Relaxed surfaces of Ta3SbZr8O26 (Pnc2)

Miller indices refer to the conventional cell with roughly a = 31.1 Å, b = 4.9 Å, c = 5.3 Å. A slab's termination, or an adsorbate's site, needn't be the most stable one. Unless it was free, the lattice is the bulk crystal's, which may come from another functional.

A (001) slab (104 O, 4 Sb, 12 Ta and 32 Zr atoms), relaxed in PBEsol with the first 60 atoms held:
152
Lattice="4.9144 0 0 0 31.0304 0 0 0 25.4945" pbc="T T F"
Sb 2.457 15.515 10.838
O 3.21 7.72 10.854
O 1.705 23.31 10.854
Ta 2.457 0 11.029
Zr 2.402 5.269 11.229
Zr 2.403 10.18 11.229
Zr 2.511 20.851 11.229
Zr 2.513 25.761 11.229
Zr 0.094 2.753 11.625
Zr 0.09 12.694 11.627
Zr 4.824 18.336 11.627
Zr 4.82 28.278 11.625
Ta 0.063 7.723 11.685
Ta 4.851 23.307 11.685
O 3.803 0.921 12.041
O 4.26 5.73 11.956
O 4.258 9.711 11.958
O 3.788 14.595 12.035
O 1.126 16.435 12.035
O 0.656 21.319 11.958
O 0.654 25.301 11.956
O 1.111 30.109 12.041
O 1.467 3.986 12.674
O 1.463 11.468 12.667
O 3.451 19.562 12.667
O 3.448 27.045 12.674
O 1.502 6.558 12.821
O 1.502 8.893 12.822
O 3.412 22.137 12.822
O 3.412 24.472 12.821
O 1.129 1.471 13.129
O 3.786 29.559 13.129
O 1.07 13.931 13.201
O 3.845 17.1 13.201
O 4.027 3.431 13.368
O 4.011 12.005 13.355
O 0.904 19.025 13.355
O 0.888 27.599 13.368
O 4.162 7.72 13.514
Sb 0 15.515 13.498
O 0.753 23.31 13.514
Ta 0 0 13.689
Zr 0.056 5.269 13.889
Zr 0.054 10.18 13.889
Zr 4.861 20.851 13.889
Zr 4.859 25.761 13.889
Zr 2.363 2.753 14.285
Ta 2.394 7.723 14.346
Zr 2.367 12.694 14.288
Zr 2.547 18.336 14.288
Ta 2.52 23.307 14.346
Zr 2.552 28.278 14.285
O 3.112 5.73 14.617
O 3.113 9.711 14.618
O 1.801 21.319 14.618
O 1.803 25.301 14.617
O 3.568 0.921 14.701
O 3.584 14.595 14.696
O 1.331 16.435 14.696
O 1.346 30.109 14.701
O 1.244 6.406 7.747
O 1.335 9.088 7.68
O 1.055 14.104 7.744
O 3.859 16.927 7.744
O 3.58 21.943 7.68
O 3.67 24.624 7.747
O 0.977 1.294 7.814
O 3.937 29.736 7.814
O 3.739 3.633 7.936
O 3.735 11.757 7.898
O 1.179 19.274 7.898
O 1.175 27.397 7.936
O 3.876 7.982 8.124
O 1.039 23.048 8.124
Sb 0 15.515 8.409
Zr 4.729 9.979 8.529
Zr 0.185 21.052 8.529
Ta 0 0 8.702
Zr 4.833 5.32 8.671
Zr 0.081 25.71 8.671
Zr 2.376 2.686 8.886
Ta 2.175 7.772 8.851
Zr 2.384 12.656 8.937
Zr 2.53 18.374 8.937
Ta 2.74 23.258 8.851
Zr 2.538 28.344 8.886
O 3.51 14.514 9.341
O 1.405 16.516 9.341
O 3.422 0.993 9.417
O 3.087 5.788 9.378
O 2.978 9.817 9.436
O 1.936 21.214 9.436
O 1.828 25.243 9.378
O 1.492 30.038 9.417
O 0.98 3.915 9.885
O 0.913 11.518 9.889
O 4.002 19.513 9.889
O 3.935 27.115 9.885
O 0.865 8.894 10.228
O 4.049 22.136 10.228
O 0.903 6.506 10.281
O 4.011 24.524 10.281
O 1.138 1.323 10.458
O 1.261 14.042 10.502
O 3.653 16.988 10.502
O 3.776 29.707 10.458
O 3.322 3.356 10.716
O 3.299 12.133 10.734
O 1.615 18.897 10.734
O 1.593 27.674 10.716
O 0.912 3.951 15.285
O 0.96 11.539 15.289
O 3.955 19.492 15.289
O 4.003 27.079 15.285
O 0.782 6.572 15.399
O 4.133 24.458 15.399
O 1.035 8.971 15.641
O 3.879 22.059 15.641
O 1.301 1.484 15.879
O 1.379 13.956 15.885
O 3.536 17.074 15.885
O 3.613 29.546 15.879
O 3.368 11.995 16.066
O 1.546 19.035 16.066
O 3.236 3.622 16.183
O 1.678 27.409 16.183
Sb 2.457 15.515 16.278
Ta 2.457 0 16.421
O 3.039 7.197 16.418
O 1.875 23.833 16.418
Zr 1.942 5.27 16.571
Zr 2.973 25.76 16.571
Zr 2.254 10.47 16.669
Zr 2.66 20.56 16.669
Zr 4.842 2.676 16.826
Ta 4.734 7.906 16.811
Ta 0.18 23.124 16.811
Zr 0.072 28.355 16.826
Zr 0.006 12.924 16.872
Zr 4.909 18.106 16.872
O 3.693 14.493 17.425
O 1.222 16.537 17.425
O 3.626 1.032 17.457
O 3.892 9.477 17.499
O 1.022 21.554 17.499
O 1.289 29.998 17.457
O 0.916 4.006 17.824
O 3.999 27.024 17.824
O 1.142 11.624 17.868
O 3.773 19.407 17.868
O 0.75 6.869 17.953
O 4.164 24.162 17.953

A (001) slab (104 O, 4 Sb, 12 Ta and 32 Zr atoms), relaxed in PBEsol with the first 57 atoms held:
152
Lattice="4.9144 0 0 0 31.0304 0 0 0 25.6396" pbc="T T F"
Ta 2.457 0 11.027
Zr 2.402 5.269 11.227
Zr 2.403 10.18 11.227
Zr 2.511 20.851 11.227
Zr 2.513 25.761 11.227
Zr 0.094 2.753 11.623
Zr 0.09 12.694 11.626
Zr 4.824 18.336 11.626
Zr 4.82 28.278 11.623
Ta 0.063 7.723 11.684
Ta 4.851 23.307 11.684
O 3.803 0.921 12.039
O 4.26 5.73 11.955
O 4.258 9.711 11.956
O 3.788 14.595 12.034
O 1.126 16.435 12.034
O 0.656 21.319 11.956
O 0.654 25.301 11.955
O 1.111 30.109 12.039
O 1.467 3.986 12.672
O 1.463 11.468 12.665
O 3.451 19.562 12.665
O 3.448 27.045 12.672
O 1.502 6.558 12.819
O 1.502 8.893 12.821
O 3.412 22.137 12.821
O 3.412 24.472 12.819
O 1.129 1.471 13.127
O 3.786 29.559 13.127
O 1.07 13.931 13.2
O 3.845 17.1 13.2
O 4.027 3.431 13.366
O 4.011 12.005 13.354
O 0.904 19.025 13.354
O 0.888 27.599 13.366
O 4.162 7.72 13.512
Sb 0 15.515 13.496
O 0.753 23.31 13.512
Ta 0 0 13.688
Zr 0.056 5.269 13.887
Zr 0.054 10.18 13.887
Zr 4.861 20.851 13.887
Zr 4.859 25.761 13.887
Zr 2.363 2.753 14.284
Ta 2.394 7.723 14.344
Zr 2.367 12.694 14.286
Zr 2.547 18.336 14.286
Ta 2.52 23.307 14.344
Zr 2.552 28.278 14.284
O 3.112 5.73 14.615
O 3.113 9.711 14.616
O 1.801 21.319 14.616
O 1.803 25.301 14.615
O 3.568 0.921 14.7
O 3.584 14.595 14.694
O 1.331 16.435 14.694
O 1.346 30.109 14.7
O 0.945 1.303 7.794
O 3.621 3.656 7.823
O 1.239 8.684 7.789
O 1.228 13.888 7.781
O 3.686 17.142 7.781
O 3.675 22.347 7.789
O 1.293 27.375 7.823
O 3.969 29.728 7.794
O 3.814 11.645 7.869
O 1.1 19.385 7.869
O 3.873 7.107 7.985
Sb 0 15.515 8.047
O 1.041 23.923 7.985
Zr 0.031 10.139 8.642
Zr 4.884 20.892 8.642
Ta 0 0 8.719
Zr 4.418 5.252 8.724
Zr 0.497 25.778 8.724
Zr 2.253 2.665 8.892
Zr 2.525 12.797 8.869
Zr 2.39 18.234 8.869
Zr 2.661 28.365 8.892
Ta 2.323 7.696 9.017
Ta 2.591 23.334 9.017
O 2.561 5.574 9.184
O 2.354 25.456 9.184
O 3.254 9.453 9.333
O 3.641 14.592 9.309
O 1.274 16.438 9.309
O 1.661 21.577 9.333
O 3.413 1.019 9.382
O 1.502 30.011 9.382
O 0.845 3.845 9.85
O 1.138 11.45 9.762
O 3.777 19.581 9.762
O 4.07 27.185 9.85
O 0.774 6.589 10.098
O 4.141 24.442 10.098
O 0.976 8.945 10.288
O 3.939 22.086 10.288
O 1.137 1.309 10.404
O 3.778 29.721 10.404
O 1.437 13.907 10.54
O 3.477 17.123 10.54
O 3.314 3.464 10.588
O 3.457 11.956 10.604
O 1.458 19.075 10.604
O 1.6 27.566 10.588
O 3.156 7.531 10.842
O 1.758 23.5 10.842
Sb 2.457 15.515 10.853
O 0.931 3.93 15.213
O 0.966 11.54 15.203
O 3.948 19.491 15.203
O 3.983 27.1 15.213
O 0.799 6.543 15.409
O 4.115 24.487 15.409
O 0.849 8.973 15.562
O 4.066 22.058 15.562
O 1.291 1.461 15.836
O 3.623 29.569 15.836
O 1.39 13.937 15.884
O 3.524 17.094 15.884
O 3.372 11.887 16.044
O 1.542 19.144 16.044
O 3.272 3.517 16.06
O 2.956 7.721 16.111
O 1.959 23.309 16.111
O 1.642 27.513 16.06
Sb 2.457 15.515 16.338
Ta 2.457 0 16.444
Zr 2.337 10.201 16.618
Zr 2.578 20.829 16.618
Zr 2.125 5.351 16.679
Zr 2.79 25.679 16.679
Zr 4.9 2.717 16.809
Zr 0.039 12.783 16.837
Zr 4.875 18.248 16.837
Zr 0.014 28.313 16.809
Ta 4.774 7.665 17.001
Ta 0.141 23.365 17.001
O 3.634 1.038 17.444
O 3.708 14.426 17.394
O 1.207 16.604 17.394
O 1.281 29.992 17.444
O 3.882 5.998 17.451
O 1.033 25.032 17.451
O 3.955 9.32 17.618
O 0.96 21.71 17.618
O 1.174 11.435 17.748
O 3.74 19.595 17.748
O 1.07 3.986 17.786
O 3.844 27.045 17.786
O 1.306 7.036 17.929
O 3.608 23.994 17.929

A (101) slab (104 O, 4 Sb, 12 Ta and 32 Zr atoms), relaxed in PBEsol with the first 64 atoms held:
152
Lattice="4.9144 0 0 0 31.4832 0 0 0 27.2195" pbc="T T F"
O 1.502 8.953 11.581
O 3.959 24.758 11.571
O 3.803 3.265 11.765
O 1.331 19.005 11.759
O 1.467 6.393 11.871
O 3.92 22.194 11.853
Zr 0.054 12.703 12.022
Zr 2.367 15.249 11.99
Zr 2.513 28.51 12.01
Zr 4.82 31.057 11.976
O 1.111 1.449 12.076
O 4.162 10.216 12.068
O 3.584 17.191 12.07
O 1.705 26.031 12.055
O 4.027 5.963 12.649
O 1.554 21.781 12.623
O 1.129 3.992 12.744
O 3.113 12.365 12.819
O 3.527 19.857 12.796
Zr 2.511 23.67 12.84
O 0.654 28.179 12.805
Zr 0.056 7.863 12.851
Ta 2.394 10.359 12.887
Ta 4.851 26.168 12.875
O 3.786 1.091 13.241
O 0.994 14.216 13.221
O 3.448 30.019 13.218
O 1.387 16.733 13.332
Sb 2.457 18.345 13.356
Ta 0 2.636 13.545
O 3.112 8.44 13.491
O 0.656 24.255 13.48
Zr 2.363 5.45 13.667
Zr 4.824 21.259 13.658
O 0.955 11.704 13.81
O 3.361 14.862 13.809
O 3.412 27.508 13.797
O 0.888 30.683 13.808
O 0.955 9.403 14.203
O 3.412 25.208 14.193
O 3.568 3.715 14.387
O 1.126 19.454 14.381
O 0.99 6.842 14.493
O 3.451 22.643 14.475
Zr 2.552 0.023 14.598
Zr 2.403 13.152 14.644
Zr 0.09 15.698 14.612
Zr 4.859 28.96 14.632
O 1.346 1.899 14.698
O 3.21 10.665 14.69
O 3.788 17.641 14.692
O 0.753 26.48 14.677
O 0.904 22.23 15.245
O 3.345 6.413 15.271
O 1.328 4.441 15.366
O 4.258 12.814 15.441
O 3.845 20.306 15.418
O 1.803 28.629 15.428
Zr 2.402 8.312 15.473
Ta 0.063 10.809 15.509
Zr 4.861 24.12 15.462
Ta 2.52 26.618 15.497
O 1.463 14.665 15.843
O 3.924 30.469 15.84
O 0.654 2.85 7.643
O 3.76 0.129 8
O 0.955 29.506 8.355
O 3.375 13.795 8.455
Zr 1.87 4.266 8.6
Ta 4.697 1.508 8.714
O 1.056 11.146 8.672
O 3.606 26.804 8.658
O 3.243 2.779 9.125
O 1.152 8.559 9.11
O 0.875 5.81 9.24
O 3.693 24.149 9.162
O 3.474 10.165 9.349
O 4.101 16.606 9.268
Zr 2.582 12.132 9.409
O 1.097 25.967 9.373
Zr 0.171 27.893 9.39
Zr 2.375 30.363 9.369
O 1.388 0.806 9.499
Zr 4.783 14.698 9.476
O 3.238 5.389 9.772
O 1.088 21.444 9.885
Ta 0.285 9.996 10.015
Ta 2.83 25.686 10.004
O 3.822 19.387 10.128
O 1.063 3.406 10.212
Zr 2.281 7.392 10.248
O 4.396 12.302 10.243
O 2.012 28.212 10.161
Zr 0.066 23.21 10.332
O 1.552 13.841 10.545
O 4.072 29.642 10.531
O 3.792 0.824 10.551
Sb 4.793 17.809 10.642
O 1.263 16.428 10.652
O 4.153 7.779 10.863
O 1.795 23.86 10.898
Ta 2.457 2.169 10.954
Zr 4.842 5.117 11
Zr 2.461 20.695 11.019
O 1.557 11.299 11.246
O 4.013 27.075 11.219
O 4.095 14.592 11.314
O 1.683 30.413 11.307
O 3.601 1.511 15.929
Sb 4.821 18.761 15.961
O 4.333 8.856 16.078
O 1.023 17.185 16.058
Ta 2.466 3.127 16.194
Zr 2.537 21.675 16.198
O 1.658 24.895 16.324
O 4.11 27.899 16.338
Zr 4.864 5.902 16.367
O 1.371 12.228 16.605
O 3.924 15.371 16.594
O 1.613 30.94 16.636
O 1.647 9.887 16.653
O 3.7 4.24 17.04
O 1.513 7.293 17.036
O 1.157 19.948 16.99
O 3.888 22.982 17.03
O 3.864 25.556 16.978
Zr 0.056 0.576 17.107
Zr 4.895 13.76 17.323
Zr 2.945 29.452 17.306
O 1.296 2.251 17.411
Zr 2.203 16.15 17.355
O 3.543 18.18 17.405
O 1.866 27.483 17.466
O 4.257 10.654 17.557
Zr 0.327 8.633 17.923
Ta 2.519 11.261 17.932
O 1.486 22.687 17.872
Ta 0.168 26.844 17.938
O 4.202 7.031 18.028
O 3.369 20.716 18.135
Zr 2.549 24.345 18.253
O 3.96 30.896 18.321
O 3.333 12.954 18.372
O 1.178 14.88 18.423
Sb 2.131 19.283 18.56
Zr 4.788 21.974 18.803
O 1.638 17.509 18.945
O 4.178 28.046 18.911
O 0.974 25.414 18.963
O 1.686 10.229 19.182
O 3.71 23.383 19.612
O 1.012 20.432 19.664
